Relaxed surfaces of SnTe3 (P4/mmm)

Miller indices refer to the conventional cell with roughly a = 4.5 Å, c = 6.4 Å. A slab's termination, or an adsorbate's site, needn't be the most stable one. Unless it was free, the lattice is the bulk crystal's, which may come from another functional.

A (221) slab (14 Sn and 42 Te atoms), relaxed in r2SCAN+rVV10 with the first 20 atoms held:
56
Lattice="6.3271 0 0 0 26.194 0 0 0 25.0246" pbc="T T F"
Te 0 1.555 10.977
Te 3.164 1.555 10.977
Te 0 14.652 10.977
Te 3.164 14.652 10.977
Sn 0 4.638 11.745
Te 3.164 4.638 11.745
Te 0 17.735 11.745
Sn 3.164 17.735 11.745
Te 0 7.721 12.512
Te 3.164 7.721 12.512
Te 0 20.818 12.512
Te 3.164 20.818 12.512
Sn 0 10.805 13.28
Te 3.164 10.805 13.28
Te 0 23.902 13.28
Sn 3.164 23.902 13.28
Te 0 0.791 14.047
Te 3.164 0.791 14.047
Te 0 13.888 14.047
Te 3.164 13.888 14.047
Te 0 25.394 7.168
Sn 3.164 25.536 7.277
Te 3.164 2.276 7.592
Te 0 2.298 7.973
Te 0 15.378 8.047
Te 3.164 15.137 8.057
Te 0 5.15 8.725
Te 3.164 18.415 8.694
Sn 0 18.254 8.764
Sn 3.164 5.284 8.884
Te 3.164 21.301 9.314
Te 3.164 8.462 9.577
Te 0 21.565 9.634
Te 0 8.435 9.757
Sn 0 24.644 9.944
Te 3.164 24.667 10.1
Sn 3.164 11.571 10.283
Te 0 11.732 10.271
Sn 0 16.968 14.742
Te 3.164 16.807 14.754
Te 0 3.873 14.925
Sn 3.164 3.896 15.08
Te 3.164 20.105 15.268
Te 3.164 6.974 15.391
Te 0 20.078 15.448
Te 0 7.238 15.711
Sn 0 23.256 16.141
Te 0 10.125 16.331
Sn 3.164 10.286 16.261
Te 3.164 23.389 16.3
Te 3.164 13.162 16.978
Te 0 13.402 16.968
Te 3.164 0.047 17.052
Te 0 0.07 17.432
Sn 0 3.003 17.747
Te 3.164 3.146 17.857

A (212) slab (14 Sn and 42 Te atoms), relaxed in r2SCAN+rVV10:
56
Lattice="10.9748 0 0 3.616 13.6907 0 0 0 26.1316" pbc="T T F"
Te 5.282 11.993 7.282
Sn 10.941 11.907 7.418
Te 3.668 0.133 7.561
Te 8.983 0.513 7.967
Te 5.372 7.411 8.039
Te 10.859 7.788 8.167
Sn 7.051 9.678 8.697
Te 12.709 9.906 8.794
Sn 10.842 3.05 8.934
Te 5.519 3.193 8.896
Te 7.332 5.531 9.44
Te 1.86 5.423 9.62
Te 8.985 12.42 9.604
Te 3.688 12.299 9.676
Sn 7.283 1.158 10.411
Te 9.111 7.901 10.412
Te 1.672 1.243 10.545
Sn 3.685 7.917 10.48
Te 3.609 3.523 11.036
Te 9.046 3.686 11.137
Te 5.447 10.415 11.192
Te 10.771 10.666 11.491
Sn 11.142 5.963 12.157
Te 5.56 5.873 12.335
Te 12.757 12.699 12.331
Sn 7.315 12.84 12.312
Te 5.503 1.445 13.066
Te 10.991 1.445 13.066
Te 7.311 8.29 13.066
Te 12.799 8.29 13.066
Sn 7.307 3.741 13.819
Te 1.865 3.882 13.8
Te 9.062 10.708 13.796
Sn 3.481 10.618 13.974
Te 3.852 5.915 14.64
Te 9.176 6.166 14.939
Te 5.576 12.895 14.994
Te 11.014 13.058 15.096
Te 9.334 1.647 15.587
Sn 3.724 1.732 15.72
Te 5.511 8.68 15.72
Sn 10.937 8.664 15.652
Te 5.638 4.161 16.527
Te 10.934 4.282 16.456
Te 12.763 11.158 16.512
Te 7.29 11.05 16.691
Te 9.103 13.388 17.236
Sn 3.781 13.531 17.198
Te 1.913 6.675 17.338
Sn 7.572 6.903 17.435
Te 3.764 8.793 17.964
Te 9.251 9.17 18.092
Te 2.024 2.378 18.165
Te 7.339 2.757 18.57
Sn 3.681 4.674 18.714
Te 9.341 4.588 18.85

A (212) slab (20 Sn and 60 Te atoms), relaxed in r2SCAN+rVV10:
80
Lattice="10.9748 0 0 3.616 13.6907 0 0 0 31.2109" pbc="T T F"
Sn 10.951 12.072 7.112
Te 5.464 11.768 7.177
Te 7.543 13.556 7.26
Te 8.626 0.954 7.571
Te 10.98 8.025 7.916
Te 5.393 7.36 7.972
Te 12.775 10.126 8.389
Sn 7.122 9.618 8.618
Sn 10.732 2.847 8.756
Te 5.428 3.23 8.915
Te 7.299 5.371 9.37
Te 9.068 12.385 9.384
Te 1.892 5.392 9.658
Te 3.869 12.317 9.651
Sn 7.277 1.162 10.199
Sn 3.594 7.917 10.225
Te 1.631 1.08 10.278
Te 9.392 7.892 10.258
Te 9.073 3.59 11.05
Te 3.564 3.518 11.122
Te 5.67 10.239 11.267
Te 10.968 10.657 11.386
Sn 11.016 5.928 11.988
Te 12.943 12.594 12.081
Te 5.411 6.125 12.153
Sn 7.351 12.874 12.256
Te 7.237 8.269 12.8
Te 5.447 1.557 12.976
Te 12.792 8.271 13.114
Te 10.988 1.55 13.259
Te 9.166 10.885 13.694
Sn 3.578 10.714 13.786
Te 1.793 3.768 13.915
Sn 7.254 3.908 13.963
Te 3.636 6.374 14.437
Te 5.567 13.035 14.846
Te 9.196 6.236 14.919
Te 11.018 13.291 14.932
Te 9.106 1.898 15.47
Sn 3.758 2.021 15.529
Sn 10.896 8.678 15.682
Te 5.548 8.802 15.74
Te 5.458 4.463 16.292
Te 7.253 11.099 16.279
Te 12.703 11.355 16.364
Te 11.018 4.325 16.774
Sn 7.4 6.791 17.248
Te 1.887 6.931 17.296
Sn 3.717 13.676 17.425
Te 9.104 13.505 17.516
Te 3.666 9.149 17.952
Te 1.863 2.428 18.097
Te 9.207 9.143 18.235
Te 7.418 2.43 18.41
Sn 10.919 11.516 18.955
Te 9.243 4.575 19.058
Te 5.327 11.795 19.129
Sn 3.638 4.771 19.223
Te 3.687 0.042 19.825
Te 8.984 0.46 19.944
Te 11.091 7.181 20.089
Te 5.581 7.109 20.161
Te 13.023 9.619 20.932
Te 5.262 2.807 20.953
Sn 11.061 2.782 20.986
Sn 7.378 9.537 21.012
Te 1.787 5.307 21.553
Te 3.426 12.073 21.56
Te 7.355 5.329 21.841
Te 9.202 12.004 21.827
Te 9.226 7.469 22.296
Sn 3.922 7.852 22.455
Sn 7.532 1.081 22.593
Te 1.879 0.573 22.822
Te 9.261 3.339 23.239
Te 3.674 2.674 23.295
Te 6.028 9.745 23.64
Te 10.727 10.834 23.951
Te 12.806 12.621 24.034
Sn 7.319 12.318 24.099

A (211) slab (7 Sn and 21 Te atoms), relaxed in r2SCAN+rVV10 with the first 12 atoms held:
28
Lattice="7.7716 0 0 -2.6204 8.576 0 0 0 26.6849" pbc="T T F"
Te 6.484 1.941 10.957
Te 5.174 6.228 10.957
Te 1.31 0.38 11.911
Sn 0 4.668 11.911
Te 2.598 3.108 12.865
Te 1.288 7.396 12.865
Sn 5.196 1.547 13.82
Te 3.886 5.835 13.82
Te -1.288 4.275 14.774
Te -2.598 8.563 14.774
Te 1.31 2.714 15.728
Sn 0 7.002 15.728
Te 3.735 8.203 7.301
Te 5.033 3.736 7.388
Sn -0.314 2.174 8.128
Te -1.394 6.645 8.331
Te 2.56 0.701 9.092
Te 1.133 5.172 9.055
Te 3.811 3.503 9.863
Sn 2.436 7.75 9.882
Te 4.125 1.005 16.806
Te 2.702 5.377 17.119
Sn 5.358 4.051 17.709
Te 3.993 8.059 17.945
Te 0.211 2.111 18.375
Te -1.226 6.673 18.514
Sn 2.8 1.227 19.401
Te 3.088 4.179 19.716

A (211) slab (7 Sn and 21 Te atoms), relaxed in r2SCAN+rVV10 with the first 10 atoms held:
28
Lattice="7.7716 0 0 -2.6204 8.576 0 0 0 27.6392" pbc="T T F"
Te 3.886 3.501 11.911
Sn 2.576 7.789 11.911
Te 6.484 1.941 12.865
Te 5.174 6.228 12.865
Te 1.31 0.38 13.82
Sn 0 4.668 13.82
Te 2.598 3.108 14.774
Te 1.288 7.396 14.774
Sn 5.196 1.547 15.728
Te 3.886 5.835 15.728
Te -0.25 7.1 7.361
Sn 2.187 5.668 8.177
Te 3.501 1.466 8.311
Te 3.689 8.165 8.924
Te 5.058 3.805 9.093
Te -1.625 6.832 9.788
Sn -0.194 2.441 10.06
Te 1.053 5.175 10.861
Te 2.605 0.899 10.974
Te -1.271 4.315 16.666
Te 0.057 0.133 16.85
Sn 0.048 7.201 17.786
Te 1.294 3.007 17.957
Te 4.063 1.152 18.508
Te 2.769 5.401 18.456
Te 4.03 8.526 19.411
Sn 5.476 4.227 19.466
Te -1.307 6.778 20.346

A (111) slab (12 Sn and 36 Te atoms), relaxed in r2SCAN+rVV10 with the first 20 atoms held:
48
Lattice="6.3271 0 0 0 14.1971 0 0 0 31.2722" pbc="T T F"
Sn 0 2.869 12.804
Te 3.164 2.869 12.804
Te 0 9.967 12.804
Sn 3.164 9.967 12.804
Te 0 5.713 14.22
Te 3.164 5.713 14.22
Te 0 12.812 14.22
Te 3.164 12.812 14.22
Te 0 1.459 15.636
Sn 3.164 1.459 15.636
Sn 0 8.557 15.636
Te 3.164 8.557 15.636
Te 0 4.303 17.052
Te 3.164 4.303 17.052
Te 0 11.402 17.052
Te 3.164 11.402 17.052
Sn 0 0.049 18.468
Te 3.164 0.049 18.468
Te 0 7.148 18.468
Sn 3.164 7.148 18.468
Te 0 12.791 7.246
Sn 3.164 12.827 7.307
Te 3.164 1.291 8.548
Te 3.164 8.693 8.527
Te 0 1.387 8.587
Te 0 8.493 8.728
Sn 0 11.394 9.81
Te 0 4.051 9.947
Te 3.164 11.314 9.909
Sn 3.164 4.177 10.136
Te 0 7.247 11.324
Te 3.164 7.059 11.498
Te 3.164 14.05 11.456
Te 0 14.183 11.497
Te 0 2.957 19.774
Te 3.164 10.03 19.775
Te 0 10.164 19.816
Te 3.164 2.77 19.948
Sn 0 5.84 21.136
Te 3.164 5.966 21.325
Te 0 12.9 21.363
Sn 3.164 12.82 21.462
Te 3.164 1.524 22.544
Te 0 1.323 22.746
Te 3.164 8.63 22.685
Te 0 8.726 22.724
Sn 0 11.386 23.965
Te 3.164 11.423 24.026

A (001) slab with Te2 beyond the crystal's formula (2 Sn and 8 Te atoms), relaxed in r2SCAN+rVV10:
10
Lattice="4.474 0 0 0 4.474 0 0 0 26.9892" pbc="T T F"
Te 2.237 2.237 6.842
Te 0 0 7.162
Sn 0 0 10.207
Te 2.237 2.237 10.424
Te 0 0 13.495
Te 2.237 2.237 13.495
Te 2.237 2.237 16.565
Sn 0 0 16.782
Te 0 0 19.828
Te 2.237 2.237 20.147

A (001) slab with Sn2 beyond the crystal's formula (6 Sn and 12 Te atoms), relaxed in r2SCAN+rVV10:
18
Lattice="6.3271 0 0 0 6.3271 0 0 0 26.9892" pbc="T T F"
Te 0 3.164 7.053
Te 3.164 0 7.376
Sn 0 0 7.478
Sn 3.164 3.164 7.478
Te 0 0 10.394
Te 3.164 0 10.418
Te 3.164 3.164 10.394
Te 3.164 0 13.406
Sn 0 0 13.495
Sn 3.164 3.164 13.495
Te 0 3.164 13.583
Te 0 0 16.596
Te 0 3.164 16.571
Te 3.164 3.164 16.596
Sn 0 0 19.511
Sn 3.164 3.164 19.511
Te 0 3.164 19.613
Te 3.164 0 19.936

A (001) slab with Te10 beyond the crystal's formula (2 Sn and 16 Te atoms), relaxed in r2SCAN+rVV10:
18
Lattice="6.3271 0 0 0 6.3271 0 0 0 26.9892" pbc="T T F"
Te 0 0 7.31
Te 3.164 3.164 7.313
Te 3.164 0 7.562
Te 0 3.164 7.562
Sn 0 0 10.443
Te 3.164 0 10.403
Te 0 3.164 10.403
Te 0 0 13.493
Te 3.164 0 13.495
Te 0 3.164 13.495
Te 3.164 3.164 13.496
Sn 3.164 3.164 16.546
Te 3.164 0 16.586
Te 0 3.164 16.586
Te 3.164 0 19.427
Te 0 3.164 19.427
Te 0 0 19.677
Te 3.164 3.164 19.679

A (001) slab with Te12 beyond the crystal's formula (2 Sn and 18 Te atoms), relaxed in r2SCAN+rVV10:
20
Lattice="6.3271 0 0 0 6.3271 0 0 0 33.3438" pbc="T T F"
Te 6.274 1.62 8.161
Te 5.215 5.532 8.541
Te 1.988 1.943 10.101
Te 3.051 5.818 10.365
Te 3.177 3.112 13.539
Te 6.321 3.122 13.503
Te 0.007 6.291 13.551
Te 3.183 6.288 13.737
Sn 0 6.325 16.646
Te 0.009 3.16 16.657
Sn 3.171 3.16 16.696
Te 3.162 6.325 16.685
Te 6.314 3.198 19.606
Te 3.176 0.037 19.842
Te 6.321 0.047 19.797
Te 3.164 3.194 19.787
Te 0.098 3.683 22.984
Te 1.165 1.233 23.242
Te 4.269 3.964 24.815
Te 3.206 1.548 25.182

A (001) slab (2 Sn and 6 Te atoms), relaxed in RPBE with the first 4 atoms held:
8
Lattice="4.5806 0 0 0 4.5806 0 0 0 23.9844" pbc="T T F"
Te 0 0 10.375
Te 2.29 2.29 10.375
Sn 0 0 13.61
Te 2.29 2.29 13.61
Te 2.29 2.29 7.047
Sn 0 0 7.251
Te 0 0 16.749
Te 2.29 2.29 16.888

A (001) slab (2 Sn and 6 Te atoms), relaxed in RPBE with the first 4 atoms held:
8
Lattice="4.5806 0 0 0 4.5806 0 0 0 23.9844" pbc="T T F"
Te 2.29 2.29 5.797
Sn 0 0 6.001
Te 0 0 9.125
Te 2.29 2.29 9.125
Te 2.29 2.29 12.204
Sn 0 0 12.581
Te 0 0 15.621
Te 2.29 2.29 15.707

A (001) slab (2 Sn and 6 Te atoms), relaxed in RPBE with the first 4 atoms held:
8
Lattice="4.5806 0 0 0 4.5806 0 0 0 23.9844" pbc="T T F"
Te 2.29 2.29 5.846
Te 0 0 5.986
Sn 0 0 9.125
Te 2.29 2.29 9.125
Te 2.29 2.29 12.246
Te 0 0 12.495
Sn 0 0 15.567
Te 2.29 2.29 15.693

A (001) slab with H added as an adsorbate (1 H, 4 Sn and 12 Te atoms), relaxed in RPBE with the first 8 atoms held:
17
Lattice="4.5806 4.5806 0 -4.5806 4.5806 0 0 0 23.9844" pbc="T T F"
Te -2.29 2.29 5.846
Te 2.29 2.29 5.846
Te 0 0 5.986
Te 0 4.581 5.986
Sn 0 0 9.125
Te -2.29 2.29 9.125
Te 2.29 2.29 9.125
Sn 0 4.581 9.125
Te -2.29 6.859 12.148
Te 2.29 6.851 12.248
Te -0.017 4.553 12.532
Te 0.017 9.134 12.532
Sn -4.42 4.534 15.568
Sn -0.161 4.534 15.568
Te -2.29 2.473 15.765
Te 2.29 2.458 15.751
H 2.29 2.432 17.439

A (001) slab with H added as an adsorbate (1 H, 4 Sn and 12 Te atoms), relaxed in RPBE with the first 8 atoms held:
17
Lattice="4.5806 4.5806 0 -4.5806 4.5806 0 0 0 23.9844" pbc="T T F"
Te -2.29 2.29 5.797
Te 2.29 2.29 5.797
Sn 0 0 6.001
Sn 0 4.581 6.001
Te 0 0 9.125
Te -2.29 2.29 9.125
Te 2.29 2.29 9.125
Te 0 4.581 9.125
Te 2.29 2.29 12.118
Te -2.29 2.29 12.174
Sn 0 0 12.535
Sn 0 4.581 12.535
Te 0 0 15.652
Te 0 4.581 15.652
Te -2.29 2.29 15.757
Te 2.29 2.29 15.788
H 2.29 2.29 17.475

A (001) slab with H added as an adsorbate (1 H, 4 Sn and 12 Te atoms), relaxed in RPBE with the first 8 atoms held:
17
Lattice="4.5806 4.5806 0 -4.5806 4.5806 0 0 0 23.9844" pbc="T T F"
Te -2.29 2.29 5.846
Te 2.29 2.29 5.846
Te 0 0 5.986
Te 0 4.581 5.986
Sn 0 0 9.125
Te -2.29 2.29 9.125
Te 2.29 2.29 9.125
Sn 0 4.581 9.125
Te -2.262 2.273 12.143
Te -2.291 6.847 12.243
Te 0.012 4.589 12.532
Te -0.002 9.11 12.53
H -2.058 2.266 14.468
Sn -0.041 4.718 15.626
Sn -0.061 8.921 15.625
Te -2.114 6.812 15.81
Te -2.169 2.196 16.179

A (001) slab (4 Sn and 12 Te atoms), relaxed in RPBE with the first 8 atoms held:
16
Lattice="4.5806 4.5806 0 -4.5806 4.5806 0 0 0 23.9844" pbc="T T F"
Te -2.29 2.29 5.846
Te 2.29 2.29 5.846
Te 0 0 5.986
Te 0 4.581 5.986
Sn 0 0 9.125
Te -2.29 2.29 9.125
Te 2.29 2.29 9.125
Sn 0 4.581 9.125
Te 2.29 6.864 12.248
Te -2.29 6.865 12.252
Te 0.001 4.563 12.519
Te -0.001 9.144 12.519
Sn 0 4.487 15.612
Sn 0 9.068 15.612
Te -2.29 2.465 15.734
Te 2.29 2.464 15.724

A (001) slab with N added as an adsorbate (1 N, 4 Sn and 12 Te atoms), relaxed in RPBE with the first 8 atoms held:
17
Lattice="4.5806 4.5806 0 -4.5806 4.5806 0 0 0 23.9844" pbc="T T F"
Te -2.29 2.29 5.846
Te 2.29 2.29 5.846
Te 0 0 5.986
Te 0 4.581 5.986
Sn 0 0 9.125
Te -2.29 2.29 9.125
Te 2.29 2.29 9.125
Sn 0 4.581 9.125
Te 2.298 2.298 12.194
Te -2.257 2.324 12.275
Te 0.025 4.606 12.51
Te 4.569 4.569 12.58
Sn -0.009 4.571 15.548
Te -2.069 2.512 15.598
Sn 0.228 0.228 15.881
Te 2.495 2.495 15.858
N 3.607 3.607 17.055

A (001) slab (4 Sn and 12 Te atoms), relaxed in RPBE with the first 8 atoms held:
16
Lattice="4.5806 4.5806 0 -4.5806 4.5806 0 0 0 23.9844" pbc="T T F"
Te -2.29 2.29 5.797
Te 2.29 2.29 5.797
Sn 0 0 6.001
Sn 0 4.581 6.001
Te 0 0 9.125
Te -2.29 2.29 9.125
Te 2.29 2.29 9.125
Te 0 4.581 9.125
Te -2.168 2.168 12.201
Te -2.165 6.746 12.196
Sn -4.331 4.331 12.638
Sn 0.253 4.328 12.64
Te -4.176 4.176 15.646
Te 0.403 4.178 15.649
Te -1.905 1.905 15.691
Te -1.904 6.485 15.693

A (001) slab with OH added as an adsorbate (1 H, 1 O, 4 Sn and 12 Te atoms), relaxed in RPBE with the first 8 atoms held:
18
Lattice="4.5806 4.5806 0 -4.5806 4.5806 0 0 0 23.9844" pbc="T T F"
Te -2.29 2.29 5.846
Te 2.29 2.29 5.846
Te 0 0 5.986
Te 0 4.581 5.986
Sn 0 0 9.125
Te -2.29 2.29 9.125
Te 2.29 2.29 9.125
Sn 0 4.581 9.125
Te -2.285 2.29 12.226
Te -2.286 6.87 12.21
Te -4.574 4.58 12.409
Te 0.006 4.566 12.491
Sn -0.021 4.456 15.617
Te -2.136 2.401 15.76
Te 2.111 2.432 15.85
Sn 4.465 4.467 16.299
O 4.386 4.406 18.325
H -4.082 4.94 18.749

A (001) slab with OH added as an adsorbate (1 H, 1 O, 4 Sn and 12 Te atoms), relaxed in RPBE with the first 8 atoms held:
18
Lattice="4.5806 4.5806 0 -4.5806 4.5806 0 0 0 23.9844" pbc="T T F"
Te -2.29 2.29 5.797
Te 2.29 2.29 5.797
Sn 0 0 6.001
Sn 0 4.581 6.001
Te 0 0 9.125
Te -2.29 2.29 9.125
Te 2.29 2.29 9.125
Te 0 4.581 9.125
Te 2.288 2.29 12.183
Te 2.283 6.871 12.162
Sn -0.01 4.584 12.495
Sn 4.571 4.577 12.495
Te -0.021 4.576 15.581
Te 4.56 4.585 15.581
Te 2.267 2.29 15.722
Te 2.269 6.871 15.709
O 2.175 2.29 17.738
H -1.487 6.871 18.067
